Relaxed structures from a DFT study of the reaction O-Hf(C5H5)2Cl* + H2O → O-Hf(C5H5)2(OH)* + HCl (co-reactant's ligand exchange; following O-H* + HfCp2Cl2 → O-Hf(C5H5)2Cl* + HCl; the grafted Hf is bonded to one O of the surface) on α-cristobalite SiO2(101) with 4.9 single silanols per nm²

They can include metastable forms and reference structures, such as a clean host or a free molecule. Learned potentials proposed many of the starting structures, and made any amorphous part.

A slab (C10ClH25HfO64Si32), relaxed in r2SCAN+rVV10 with the first 40 atoms held:
133
Lattice="12.8567 0 0 -2.0524 12.6918 0 0 0 25" pbc="T T F"
H 7.08 2.814 6
H 3.353 5.987 6
H -0.375 9.16 6
H 8.755 12.333 6
H 1.73 0.184 6.474
H 10.859 3.357 6.474
H 7.132 6.53 6.474
H 3.405 9.703 6.474
O 5.86 1.102 7.332
O 2.133 4.275 7.332
O 11.262 7.448 7.332
O 7.535 10.621 7.332
Si 6.589 2.542 7.355
Si 2.862 5.715 7.355
Si -0.866 8.888 7.355
Si 8.264 12.061 7.355
Si 2.254 0.295 7.843
O 9.267 0.518 7.774
Si 11.383 3.467 7.843
O 5.539 3.691 7.774
Si 7.656 6.64 7.843
O 1.812 6.864 7.774
Si 3.929 9.813 7.843
O 10.941 10.037 7.774
O 0 2.816 7.898
O 9.129 5.989 7.898
O 5.402 9.162 7.898
O 1.675 12.335 7.898
Si 5.232 0.017 8.345
O 2.383 1.84 8.29
Si 1.505 3.19 8.345
O 11.512 5.013 8.29
Si 10.634 6.363 8.345
O 7.785 8.186 8.29
Si 6.907 9.536 8.345
O 4.058 11.358 8.29
O 7.806 2.577 8.414
O 4.078 5.75 8.414
O 0.351 8.923 8.414
O 9.481 12.096 8.414
Si 5.378 4.89 8.849
Si 10.775 11.237 8.845
Si 9.109 1.721 8.851
O 10.409 2.678 8.862
O 6.678 5.848 8.863
Si 1.651 8.065 8.854
O 2.952 9.022 8.864
O -0.773 12.187 8.867
O 1.55 3.86 9.808
O 10.687 7.019 9.815
O 6.916 10.178 9.829
O 5.212 0.598 9.854
O 5.201 4.277 10.333
O 10.518 10.659 10.33
O 8.949 1.161 10.356
O 1.469 7.492 10.355
O 0.192 2.119 11.194
Si 0.905 3.572 11.25
O 9.222 5.351 11.195
Si 10.018 6.759 11.251
O 5.474 8.568 11.297
Si 6.291 9.966 11.302
Si 4.634 0.417 11.353
O 1.807 11.698 11.493
O -0.167 4.728 11.603
O 9.006 7.962 11.598
O 3.624 1.64 11.678
O 5.324 11.196 11.683
Si 5.713 4.526 11.849
Si 11.082 10.824 11.834
Si 9.471 1.393 11.874
Si 1.96 7.669 11.889
O -0.313 10.163 11.93
O 10.945 0.775 12.096
O 7.182 3.905 12.095
O 5.847 6.103 12.144
O 3.436 7.059 12.109
O 9.598 2.964 12.237
O -1.619 12.383 12.243
Si 12.501 1.099 12.333
Si 8.72 4.312 12.338
O 2.042 9.215 12.341
O 5.853 0.516 12.408
O 2.062 3.637 12.373
O 11.178 6.751 12.381
Si 4.982 7.449 12.365
O 7.483 9.947 12.396
Si 1.163 10.572 12.467
Si -0.371 5.868 12.735
Si 3.391 2.805 12.78
O 4.669 3.792 12.843
O 0.916 6.843 12.824
Si 8.79 9.073 12.757
O 10.071 10.063 12.848
Si 5.113 12.343 12.811
O 8.443 0.644 12.855
O -0.104 1.791 13.791
O 8.922 5.026 13.796
O 5.173 7.988 13.879
O 1.092 11.076 13.986
H 0.823 1.831 14.071
O 2.997 2.194 14.232
H 9.818 4.971 14.155
O -0.718 5.17 14.168
H 8.681 7.386 14.216
H 6.06 8.226 14.173
O 8.497 8.332 14.177
O 4.905 11.637 14.247
H -0.364 4.286 14.318
H -1.574 11.936 14.626
H 3.627 1.648 14.73
H 3.584 9.482 14.687
H 1.299 8.071 14.888
H 4.316 12.085 14.874
C 2.979 9.37 15.57
C -1.222 11.831 15.638
C 1.775 8.634 15.677
Hf 1.142 11.021 15.956
Cl 4.702 0.284 16.148
H 1.701 1.136 16.081
H 11.153 9.707 16.096
C 1.476 0.13 16.396
C -1.263 10.643 16.407
C 3.242 9.954 16.825
C 1.297 8.766 17
H 4.082 10.589 17.06
H 0.402 8.31 17.392
C 2.196 9.599 17.711
C -0.692 10.931 17.676
C -0.243 12.262 17.66
H 2.323 0.082 18.46
H -0.594 10.242 18.499
H 2.108 9.899 18.745

A slab (C10ClH25HfO64Si32), relaxed in r2SCAN+rVV10 with the first 40 atoms held:
133
Lattice="12.8567 0 0 -2.0524 12.6918 0 0 0 25" pbc="T T F"
H 7.08 2.814 6
H 3.353 5.987 6
H -0.375 9.16 6
H 8.755 12.333 6
H 1.73 0.184 6.474
H 10.859 3.357 6.474
H 7.132 6.53 6.474
H 3.405 9.703 6.474
O 5.86 1.102 7.332
O 2.133 4.275 7.332
O 11.262 7.448 7.332
O 7.535 10.621 7.332
Si 6.589 2.542 7.355
Si 2.862 5.715 7.355
Si -0.866 8.888 7.355
Si 8.264 12.061 7.355
Si 2.254 0.295 7.843
O 9.267 0.518 7.774
Si 11.383 3.467 7.843
O 5.539 3.691 7.774
Si 7.656 6.64 7.843
O 1.812 6.864 7.774
Si 3.929 9.813 7.843
O 10.941 10.037 7.774
O 0 2.816 7.898
O 9.129 5.989 7.898
O 5.402 9.162 7.898
O 1.675 12.335 7.898
Si 5.232 0.017 8.345
O 2.383 1.84 8.29
Si 1.505 3.19 8.345
O 11.512 5.013 8.29
Si 10.634 6.363 8.345
O 7.785 8.186 8.29
Si 6.907 9.536 8.345
O 4.058 11.358 8.29
O 7.806 2.577 8.414
O 4.078 5.75 8.414
O 0.351 8.923 8.414
O 9.481 12.096 8.414
Si 9.101 1.719 8.848
Si 5.38 4.895 8.845
O 10.408 2.669 8.866
O 6.68 5.852 8.862
Si 1.65 8.062 8.853
O 2.951 9.02 8.864
Si 10.78 11.24 8.86
O -0.771 12.191 8.863
O 5.208 0.642 9.839
O 1.551 3.828 9.82
O 10.669 6.998 9.827
O 6.945 10.173 9.824
O 8.852 1.148 10.337
O 5.21 4.315 10.339
O 1.465 7.454 10.339
O 10.592 10.71 10.378
O 0.126 2.114 11.197
O 9.239 5.307 11.232
O 5.455 8.515 11.213
Si 4.591 0.416 11.316
Si 0.887 3.544 11.257
Si 10.016 6.728 11.272
Si 6.263 9.917 11.256
O 1.768 11.683 11.332
O -0.168 4.73 11.575
O 8.992 7.928 11.619
O 5.256 11.129 11.59
O 3.589 1.615 11.717
Si 9.394 1.323 11.85
Si 5.698 4.544 11.863
Si 1.939 7.652 11.876
Si 11.056 10.883 11.924
O 10.868 0.689 11.961
O 7.16 3.915 12.125
O 3.421 7.058 12.128
O -0.331 10.263 12.149
O 5.833 6.113 12.229
O 2.033 9.217 12.237
Si 12.377 1.126 12.336
O 9.529 2.881 12.262
O 5.799 0.443 12.396
O 2.035 3.596 12.389
Si 8.712 4.268 12.366
O 11.176 6.727 12.402
Si 4.963 7.467 12.354
O 7.415 9.907 12.392
Si 1.222 10.602 12.416
O -1.702 12.433 12.386
Si -0.367 5.839 12.738
Si 5.047 12.246 12.743
O 8.387 0.529 12.839
Si 3.375 2.785 12.826
O 4.634 3.81 12.819
O 0.909 6.834 12.824
Si 8.744 9.057 12.754
O 10.003 10.064 12.845
O 12.431 1.986 13.711
O 8.935 4.953 13.832
O 5.186 8.149 13.82
O 1.426 11.165 13.923
O -0.663 5.078 14.149
H -0.468 4.128 14.16
H 9.838 4.905 14.175
H 6.094 8.118 14.151
O 8.391 8.334 14.173
H 2.34 11.251 14.223
O 4.703 11.519 14.161
O 3.193 2.23 14.311
H 2.673 5.173 14.337
H 8.761 7.457 14.319
H 5.047 10.631 14.305
H -0.034 1.672 14.542
H 5.257 0.588 15.265
H 5.145 4.793 15.321
C 2.925 5 15.372
C 4.229 4.798 15.893
H 0.917 12.171 16.107
C 4.772 0.774 16.211
Hf 3.076 2.612 16.244
C 2.011 4.911 16.435
H 0.939 4.99 16.35
Cl 0.722 2.016 16.57
C 3.567 0.189 16.657
H 6.079 2.325 17.123
C 5.19 1.715 17.176
C 4.113 4.626 17.292
C 2.741 4.663 17.627
C 3.262 0.742 17.926
H 4.93 4.474 17.979
C 4.257 1.682 18.25
H 2.391 0.512 18.518
H 2.32 4.537 18.614
H 4.299 2.278 19.148

A slab (C10ClH25HfO64Si32), relaxed in r2SCAN+rVV10 with the first 40 atoms held:
133
Lattice="12.8567 0 0 -2.0524 12.6918 0 0 0 25" pbc="T T F"
H 7.08 2.814 6
H 3.353 5.987 6
H -0.375 9.16 6
H 8.755 12.333 6
H 1.73 0.184 6.474
H 10.859 3.357 6.474
H 7.132 6.53 6.474
H 3.405 9.703 6.474
O 5.86 1.102 7.332
O 2.133 4.275 7.332
O 11.262 7.448 7.332
O 7.535 10.621 7.332
Si 6.589 2.542 7.355
Si 2.862 5.715 7.355
Si -0.866 8.888 7.355
Si 8.264 12.061 7.355
Si 2.254 0.295 7.843
O 9.267 0.518 7.774
Si 11.383 3.467 7.843
O 5.539 3.691 7.774
Si 7.656 6.64 7.843
O 1.812 6.864 7.774
Si 3.929 9.813 7.843
O 10.941 10.037 7.774
O 0 2.816 7.898
O 9.129 5.989 7.898
O 5.402 9.162 7.898
O 1.675 12.335 7.898
Si 5.232 0.017 8.345
O 2.383 1.84 8.29
Si 1.505 3.19 8.345
O 11.512 5.013 8.29
Si 10.634 6.363 8.345
O 7.785 8.186 8.29
Si 6.907 9.536 8.345
O 4.058 11.358 8.29
O 7.806 2.577 8.414
O 4.078 5.75 8.414
O 0.351 8.923 8.414
O 9.481 12.096 8.414
Si 9.109 1.722 8.846
Si 5.379 4.89 8.849
O 10.407 2.68 8.862
O 6.678 5.849 8.863
Si 1.651 8.065 8.854
O 2.952 9.022 8.863
Si 10.778 11.237 8.851
O -0.775 12.191 8.865
O 5.233 0.646 9.834
O 1.523 3.834 9.821
O 10.66 7.015 9.82
O 6.905 10.183 9.825
O 8.945 1.141 10.342
O 5.203 4.274 10.331
O 10.563 10.657 10.344
O 1.471 7.489 10.354
O 9.186 5.373 11.231
Si 4.578 0.431 11.292
O 0.075 2.173 11.251
Si 0.856 3.593 11.264
Si 9.985 6.78 11.26
O 5.447 8.563 11.273
Si 6.241 9.973 11.28
O 1.736 11.708 11.301
O 3.578 1.653 11.636
O -0.167 4.8 11.592
O 8.973 7.991 11.598
O 5.25 11.193 11.636
Si 9.421 1.383 11.868
Si 5.684 4.526 11.857
Si 1.941 7.701 11.892
Si 11.061 10.862 11.871
O 7.152 3.915 12.136
O 5.809 6.105 12.145
O -0.337 10.212 12.077
O 10.878 0.755 12.161
O 9.554 2.954 12.218
O 3.409 7.088 12.153
O -1.656 12.427 12.238
O 2.047 9.267 12.27
O 5.737 0.442 12.42
Si 12.434 1.118 12.384
O 2.015 3.625 12.387
Si 8.696 4.313 12.36
O 11.142 6.787 12.392
Si 4.963 7.461 12.364
O 7.423 9.982 12.389
Si 1.189 10.632 12.388
Si -0.392 5.923 12.74
Si 8.736 9.113 12.741
O 8.344 0.65 12.816
Si 3.351 2.794 12.771
O 4.628 3.786 12.83
O 0.882 6.913 12.833
O 10.008 10.104 12.844
Si 5.036 12.314 12.793
O 8.929 4.974 13.834
O -0.179 1.773 13.855
O 5.218 8.026 13.864
O 1.275 11.25 13.886
H 9.845 4.956 14.148
H 6.144 8.189 14.092
H 0.725 1.72 14.195
O 2.991 2.155 14.214
O -0.752 5.202 14.157
O 8.377 8.392 14.163
H 2.088 11.693 14.154
O 4.836 11.652 14.234
H -0.325 4.36 14.35
H 8.738 7.511 14.311
H 3.682 1.746 14.757
H 7.661 12.106 14.783
H 3.351 9.373 14.97
H 8.457 1.747 15.177
C 7.247 12.452 15.719
C 8.639 0.991 15.924
C 3.567 9.712 15.97
Cl 5.234 0.976 16.188
Hf 4.85 11.876 16.196
H 5.575 8.822 16.339
H 1.812 10.964 16.484
C 4.764 9.446 16.68
C 2.77 10.555 16.761
C 7.212 11.726 16.931
H 7.634 10.746 17.093
C 8.224 1.043 17.277
H 7.675 1.85 17.737
C 4.674 10.088 17.941
C 6.554 12.532 17.902
C 3.458 10.798 17.983
H 5.418 10.052 18.721
H 3.107 11.419 18.794
H 6.381 12.273 18.935

A slab (C10ClH25HfO64Si32), relaxed in r2SCAN+rVV10 with the first 40 atoms held:
133
Lattice="12.8567 0 0 -2.0524 12.6918 0 0 0 25" pbc="T T F"
H 7.08 2.814 6
H 3.353 5.987 6
H -0.375 9.16 6
H 8.755 12.333 6
H 1.73 0.184 6.474
H 10.859 3.357 6.474
H 7.132 6.53 6.474
H 3.405 9.703 6.474
O 5.86 1.102 7.332
O 2.133 4.275 7.332
O 11.262 7.448 7.332
O 7.535 10.621 7.332
Si 6.589 2.542 7.355
Si 2.862 5.715 7.355
Si -0.866 8.888 7.355
Si 8.264 12.061 7.355
Si 2.254 0.294 7.843
O 9.266 0.518 7.774
Si 11.383 3.467 7.843
O 5.539 3.691 7.774
Si 7.656 6.64 7.843
O 1.812 6.864 7.774
Si 3.929 9.813 7.843
O 10.942 10.037 7.774
O 0 2.816 7.898
O 9.129 5.989 7.898
O 5.402 9.162 7.898
O 1.675 12.335 7.898
Si 5.232 0.017 8.345
O 2.383 1.84 8.29
Si 1.505 3.19 8.345
O 11.512 5.013 8.29
Si 10.634 6.363 8.345
O 7.785 8.186 8.29
Si 6.907 9.536 8.345
O 4.058 11.358 8.29
O 7.806 2.577 8.414
O 4.078 5.75 8.414
O 0.351 8.923 8.414
O 9.48 12.096 8.414
Si 9.101 1.718 8.846
Si 1.647 8.063 8.847
Si 10.779 11.241 8.846
O 10.409 2.668 8.866
Si 5.38 4.895 8.852
O 6.682 5.85 8.862
O 2.951 9.018 8.866
O -0.773 12.193 8.866
O 1.563 3.816 9.832
O 10.662 7.008 9.824
O 6.971 10.177 9.821
O 5.231 0.597 9.856
O 8.858 1.133 10.328
O 1.427 7.462 10.33
O 10.572 10.68 10.345
O 5.209 4.339 10.358
O 5.513 8.511 11.219
O 0.183 2.124 11.262
Si 0.952 3.548 11.297
O 9.332 5.292 11.273
Si 10.061 6.734 11.294
Si 6.332 9.907 11.271
Si 4.669 0.397 11.358
O 1.833 11.682 11.473
O -0.093 4.729 11.648
O 5.323 11.112 11.628
O 3.678 1.618 11.715
O 9.019 7.904 11.68
Si 9.449 1.302 11.822
Si 1.986 7.632 11.835
O 10.921 0.641 11.884
Si 5.75 4.546 11.872
Si -1.739 10.84 11.856
O 3.464 7 11.967
O -0.275 10.187 12.002
O 7.217 3.902 12.053
O 9.596 2.856 12.229
O 2.112 9.186 12.249
Si 12.417 1.066 12.309
O 5.868 6.108 12.277
Si 4.977 7.451 12.323
O -1.624 12.392 12.32
O 5.893 0.442 12.419
O 2.109 3.576 12.422
Si 8.762 4.235 12.367
O 11.261 6.77 12.38
O 7.487 9.879 12.398
Si 1.242 10.538 12.455
O 8.48 0.517 12.847
Si 3.459 2.779 12.828
Si -0.306 5.879 12.766
O 0.988 6.85 12.845
Si 8.825 9.06 12.801
O 10.094 10.062 12.835
Si 5.137 12.234 12.777
O 4.721 3.787 12.852
O 12.461 1.825 13.753
O 5.129 8.094 13.81
O 8.899 4.85 13.862
H 5.008 9.046 13.915
O 1.309 10.972 13.996
H 9.791 5.013 14.191
O -0.648 5.201 14.207
O 4.932 11.424 14.168
O 3.204 2.179 14.308
O 8.715 8.462 14.3
H -0.293 4.317 14.353
H 12.37 1.291 14.547
H 7.991 7.854 14.476
H 1.524 0.461 14.615
H 2.473 8.396 14.656
H 3.913 1.697 14.754
H -1.675 10.705 14.825
H 4.402 11.864 14.854
C -0.657 12.575 15.515
C -1.219 11.277 15.62
C 2.332 8.76 15.659
H 4.21 9.876 16.05
Hf 1.228 11.008 15.957
Cl 4.97 0.101 16.201
H 0.291 8.021 16.163
C 1.169 8.584 16.448
C 3.242 9.544 16.388
C 1.891 0.248 16.784
H 2.399 1.17 17.017
C -1.064 10.846 16.955
H -1.402 9.9 17.349
C 1.398 9.217 17.7
C 2.662 9.829 17.655
C -0.396 11.867 17.675
H 3.114 10.422 18.435
H 0.712 9.244 18.532
H -0.124 11.838 18.72

A slab (C10ClH27HfO65Si32), relaxed in r2SCAN+rVV10 with the first 40 atoms held:
136
Lattice="12.8567 0 0 -2.0524 12.6918 0 0 0 27.5" pbc="T T F"
H 7.08 2.814 6
H 3.353 5.987 6
H -0.375 9.16 6
H 8.755 12.333 6
H 1.73 0.184 6.474
H 10.859 3.357 6.474
H 7.132 6.53 6.474
H 3.405 9.703 6.474
O 5.86 1.102 7.332
O 2.133 4.275 7.332
O 11.262 7.448 7.332
O 7.535 10.621 7.332
Si 6.589 2.542 7.355
Si 2.862 5.715 7.355
Si -0.866 8.888 7.355
Si 8.264 12.061 7.355
Si 2.254 0.294 7.843
O 9.266 0.518 7.774
Si 11.383 3.467 7.843
O 5.539 3.691 7.774
Si 7.656 6.64 7.843
O 1.812 6.864 7.774
Si 3.929 9.813 7.843
O 10.942 10.037 7.774
O 0 2.816 7.898
O 9.129 5.989 7.898
O 5.402 9.162 7.898
O 1.675 12.335 7.898
Si 5.232 0.017 8.345
O 2.383 1.84 8.29
Si 1.505 3.19 8.345
O 11.512 5.013 8.29
Si 10.634 6.363 8.345
O 7.785 8.186 8.29
Si 6.907 9.536 8.345
O 4.058 11.358 8.29
O 7.806 2.577 8.414
O 4.078 5.75 8.414
O 0.351 8.923 8.414
O 9.48 12.096 8.414
Si 9.101 1.717 8.846
Si 5.376 4.895 8.844
Si 1.65 8.064 8.848
Si 10.778 11.24 8.845
O 10.408 2.669 8.867
O 6.682 5.844 8.866
O 2.952 9.021 8.864
O -0.773 12.192 8.866
O 1.531 3.819 9.836
O 10.658 6.998 9.827
O 6.998 10.192 9.812
O 5.257 0.605 9.852
O 8.868 1.124 10.328
O 5.162 4.329 10.342
O 1.467 7.467 10.337
O 10.573 10.662 10.337
O 5.621 8.478 11.207
Si 0.993 3.581 11.341
Si 10.129 6.737 11.329
Si 6.394 9.898 11.269
Si 4.715 0.394 11.357
O 0.243 2.148 11.365
O 9.434 5.282 11.375
O 1.861 11.692 11.459
O 5.35 11.069 11.639
O 3.735 1.617 11.731
O 9.062 7.886 11.721
O 10.971 0.625 11.833
Si 9.493 1.272 11.811
Si 5.802 4.513 11.812
O -0.035 4.755 11.75
Si 2.065 7.657 11.828
Si -1.696 10.822 11.831
O 7.265 3.845 11.871
O 3.546 7.025 11.947
O -0.23 10.162 11.934
O 9.621 2.817 12.25
O 5.935 6.062 12.249
O 2.187 9.217 12.223
Si 12.453 1.035 12.335
Si 5.07 7.424 12.306
O -1.569 12.371 12.287
O 5.944 0.423 12.415
O 2.229 3.637 12.383
Si 8.772 4.19 12.363
O 11.363 6.83 12.361
O 7.556 9.898 12.388
Si 1.269 10.537 12.423
O 8.537 0.468 12.841
Si 3.522 2.788 12.827
Si -0.217 5.953 12.831
Si 8.879 9.065 12.819
O 10.158 10.055 12.841
Si 5.182 12.203 12.775
O 4.843 3.744 12.874
O 1.096 6.897 12.869
O 12.438 1.692 13.819
O 5.261 8.042 13.799
O 8.812 4.778 13.87
H 5.156 8.991 13.934
O 1.281 10.979 13.967
O 4.97 11.411 14.177
O 3.26 2.223 14.317
O -0.418 5.426 14.346
O 8.748 8.504 14.329
H 5.961 3.552 14.539
H 8.165 4.359 14.473
H 11.626 4.947 14.534
H 8.069 7.844 14.495
H 2.833 8.605 14.546
H 12.288 1.125 14.578
H 3.883 1.606 14.726
H -1.646 10.975 14.701
H 4.399 11.838 14.837
H 1.606 0.706 14.929
O 6.708 3.528 15.156
H 6.716 2.633 15.507
C 2.55 8.849 15.555
C -1.192 11.394 15.586
H 0.539 7.906 15.731
C -0.582 12.665 15.709
Hf 1.24 10.969 15.928
Cl 4.97 0.109 16.141
C 1.323 8.505 16.174
H 4.274 10.042 16.279
C 3.301 9.615 16.461
C -1.072 10.727 16.825
C 1.946 0.097 17.036
H -1.448 9.739 17.041
H 2.473 0.949 17.435
C 1.351 9.019 17.496
C 2.554 9.731 17.666
C -0.398 11.593 17.726
H 0.575 8.904 18.235
H 2.862 10.264 18.553
H -0.152 11.377 18.754

A slab (C10ClH27HfO65Si32), relaxed in r2SCAN+rVV10 with the first 40 atoms held:
136
Lattice="12.8567 0 0 -2.0524 12.6918 0 0 0 27.5" pbc="T T F"
H 7.08 2.814 6
H 3.353 5.987 6
H -0.375 9.16 6
H 8.755 12.333 6
H 1.73 0.184 6.474
H 10.859 3.357 6.474
H 7.132 6.53 6.474
H 3.405 9.703 6.474
O 5.86 1.102 7.332
O 2.133 4.275 7.332
O 11.262 7.448 7.332
O 7.535 10.621 7.332
Si 6.589 2.542 7.355
Si 2.862 5.715 7.355
Si -0.866 8.888 7.355
Si 8.264 12.061 7.355
Si 2.254 0.294 7.843
O 9.266 0.518 7.774
Si 11.383 3.467 7.843
O 5.539 3.691 7.774
Si 7.656 6.64 7.843
O 1.812 6.864 7.774
Si 3.929 9.813 7.843
O 10.942 10.037 7.774
O 0 2.816 7.898
O 9.129 5.989 7.898
O 5.402 9.162 7.898
O 1.675 12.335 7.898
Si 5.232 0.017 8.345
O 2.383 1.84 8.29
Si 1.505 3.19 8.345
O 11.512 5.013 8.29
Si 10.634 6.363 8.345
O 7.785 8.186 8.29
Si 6.907 9.536 8.345
O 4.058 11.358 8.29
O 7.806 2.577 8.414
O 4.078 5.75 8.414
O 0.351 8.923 8.414
O 9.48 12.096 8.414
Si 9.103 1.717 8.849
Si 5.381 4.897 8.848
Si 1.649 8.064 8.845
Si 10.778 11.24 8.845
O 10.408 2.67 8.866
O 6.682 5.851 8.862
O 2.951 9.019 8.865
O -0.773 12.192 8.866
O 1.546 3.818 9.83
O 10.651 7.006 9.827
O 6.984 10.186 9.814
O 5.215 0.592 9.862
O 8.879 1.132 10.337
O 1.443 7.456 10.326
O 10.568 10.669 10.339
O 5.218 4.343 10.353
O 5.482 8.565 11.213
O 0.138 2.159 11.287
Si 0.924 3.573 11.294
O 9.298 5.331 11.309
Si 10.043 6.766 11.3
Si 6.321 9.949 11.255
Si 4.644 0.433 11.369
O 1.783 11.734 11.509
O -0.107 4.771 11.632
O 5.328 11.178 11.569
O 3.679 1.681 11.705
O 9.014 7.952 11.669
Si 9.445 1.317 11.841
Si 1.987 7.66 11.832
Si -1.745 10.845 11.848
Si 5.744 4.588 11.864
O 10.915 0.661 11.954
O 3.465 7.035 12.008
O -0.289 10.182 12.01
O 7.196 3.92 12.094
O 9.582 2.879 12.221
O 5.884 6.156 12.235
O 2.112 9.223 12.209
Si 12.428 1.074 12.34
Si 4.985 7.493 12.322
O -1.612 12.402 12.283
O 5.87 0.461 12.431
O 2.086 3.609 12.412
Si 8.747 4.252 12.387
O 11.243 6.802 12.385
O 7.465 9.918 12.393
Si 1.223 10.555 12.466
Si 3.448 2.835 12.828
Si -0.317 5.915 12.756
O 0.974 6.891 12.837
Si 8.804 9.101 12.798
O 10.076 10.099 12.841
Si 5.119 12.25 12.76
O 8.448 0.552 12.861
O 4.697 3.869 12.852
O 12.536 1.776 13.806
O 5.185 8.127 13.808
O 8.878 4.825 13.9
H 5.068 9.081 13.923
O 1.289 10.942 14.02
O 4.931 11.365 14.109
H 9.767 5.009 14.228
O -0.657 5.244 14.2
O 3.277 2.241 14.312
O 8.671 8.493 14.291
H -0.231 4.403 14.399
H 7.879 7.981 14.477
H 2.612 8.38 14.492
H 12.653 1.212 14.576
H -1.624 11.222 14.648
H 4.394 11.709 14.841
H 4.051 2.403 14.902
H 1.923 0.764 15.076
H 6.136 3.088 15.085
H 0.154 7.876 15.459
C 2.274 8.571 15.494
C -1.169 11.531 15.576
O 5.504 2.752 15.73
C 1.634 0.019 15.804
H 5.815 1.873 15.979
C 0.972 8.33 16
Hf 1.184 10.798 15.978
H 4.063 9.489 16.426
C 3.039 9.159 16.511
Cl 3.07 12.313 16.485
C -1.188 10.781 16.771
H 11.165 9.836 16.906
C 2.059 0 17.153
C 0.963 8.723 17.363
H 2.671 0.752 17.627
C 2.225 9.265 17.672
C -0.455 11.5 17.751
H 0.128 8.639 18.04
H 2.527 9.683 18.621
H -0.284 11.192 18.771

A slab (C10ClH27HfO65Si32), relaxed in r2SCAN+rVV10 with the first 40 atoms held:
136
Lattice="12.8567 0 0 -2.0524 12.6918 0 0 0 27.5" pbc="T T F"
H 7.08 2.814 6
H 3.353 5.987 6
H -0.375 9.16 6
H 8.755 12.333 6
H 1.73 0.184 6.474
H 10.859 3.357 6.474
H 7.132 6.53 6.474
H 3.405 9.703 6.474
O 5.86 1.102 7.332
O 2.133 4.275 7.332
O 11.262 7.448 7.332
O 7.535 10.621 7.332
Si 6.589 2.542 7.355
Si 2.862 5.715 7.355
Si -0.866 8.888 7.355
Si 8.264 12.061 7.355
Si 2.254 0.294 7.843
O 9.266 0.518 7.774
Si 11.383 3.467 7.843
O 5.539 3.691 7.774
Si 7.656 6.64 7.843
O 1.812 6.864 7.774
Si 3.929 9.813 7.843
O 10.942 10.037 7.774
O 0 2.816 7.898
O 9.129 5.989 7.898
O 5.402 9.162 7.898
O 1.675 12.335 7.898
Si 5.232 0.017 8.345
O 2.383 1.84 8.29
Si 1.505 3.19 8.345
O 11.512 5.013 8.29
Si 10.634 6.363 8.345
O 7.785 8.186 8.29
Si 6.907 9.536 8.345
O 4.058 11.358 8.29
O 7.806 2.577 8.414
O 4.078 5.75 8.414
O 0.351 8.923 8.414
O 9.48 12.096 8.414
Si 9.101 1.717 8.849
Si 5.381 4.897 8.849
Si 1.648 8.066 8.847
O 10.408 2.668 8.866
O 6.682 5.852 8.862
O 2.953 9.019 8.866
Si 10.778 11.241 8.85
O -0.772 12.19 8.866
O 1.561 3.817 9.827
O 10.651 7.005 9.827
O 6.99 10.172 9.82
O 5.221 0.581 9.866
O 8.859 1.133 10.334
O 1.427 7.478 10.332
O 5.222 4.345 10.354
O 10.561 10.694 10.355
O 0.146 2.102 11.218
O 5.488 8.549 11.228
Si 0.916 3.526 11.272
O 9.299 5.314 11.294
Si 10.05 6.747 11.299
Si 6.328 9.931 11.262
Si 4.643 0.395 11.367
O 1.811 11.674 11.49
O -0.152 4.693 11.601
O 5.339 11.166 11.566
O 3.664 1.633 11.701
O 9.024 7.93 11.686
Si 9.425 1.309 11.838
Si 1.97 7.624 11.845
O 10.895 0.647 11.929
Si 5.736 4.577 11.872
Si 11.096 10.854 11.871
O 3.458 7.02 11.974
O -0.304 10.188 12.015
O 7.193 3.921 12.103
O 9.571 2.867 12.229
Si 12.401 1.077 12.313
O 5.865 6.141 12.265
Si 4.966 7.481 12.331
O 2.053 9.169 12.31
O -1.638 12.405 12.339
O 5.858 0.427 12.445
O 2.061 3.556 12.405
Si 8.746 4.248 12.386
O 11.257 6.766 12.378
O 7.467 9.893 12.406
Si 1.208 10.544 12.482
Si -0.331 5.83 12.736
Si 3.435 2.799 12.815
O 4.68 3.835 12.832
O 0.986 6.769 12.804
Si 8.809 9.08 12.811
Si 5.116 12.227 12.764
O 8.435 0.542 12.864
O 10.069 10.092 12.858
O 12.469 1.866 13.741
O 5.11 8.116 13.822
O 8.907 4.841 13.889
H 5.052 9.075 13.934
O 1.244 11.017 14.016
O 4.95 11.329 14.105
H 9.809 4.988 14.203
O -0.687 5.134 14.163
O 3.26 2.21 14.297
H -0.354 4.238 14.292
O 8.698 8.475 14.308
H 0.013 8.274 14.372
H 1.695 0.464 14.493
H -0.188 1.361 14.535
H 7.98 7.86 14.482
H 4.08 2.188 14.843
H 4.355 11.571 14.83
H 2.665 8.382 14.864
H 10.807 11.141 15.168
H 6.266 2.346 15.268
C 0.48 8.437 15.329
C 1.53 0.06 15.477
C 1.872 8.497 15.588
O 5.488 2.113 15.784
C -1.37 11.666 15.827
Hf 0.929 10.791 15.95
H 5.608 1.193 16.062
C -0.203 8.662 16.541
C 2.268 0.426 16.615
H 3.016 1.201 16.657
H -1.275 8.654 16.658
Cl 3.105 11.722 16.681
C 2.042 8.764 16.963
C -1.176 11.404 17.208
H 2.986 8.894 17.467
C 0.763 8.884 17.556
C -0.177 12.273 17.686
H -1.689 10.654 17.788
H 0.561 9.09 18.596
H 0.217 12.3 18.691
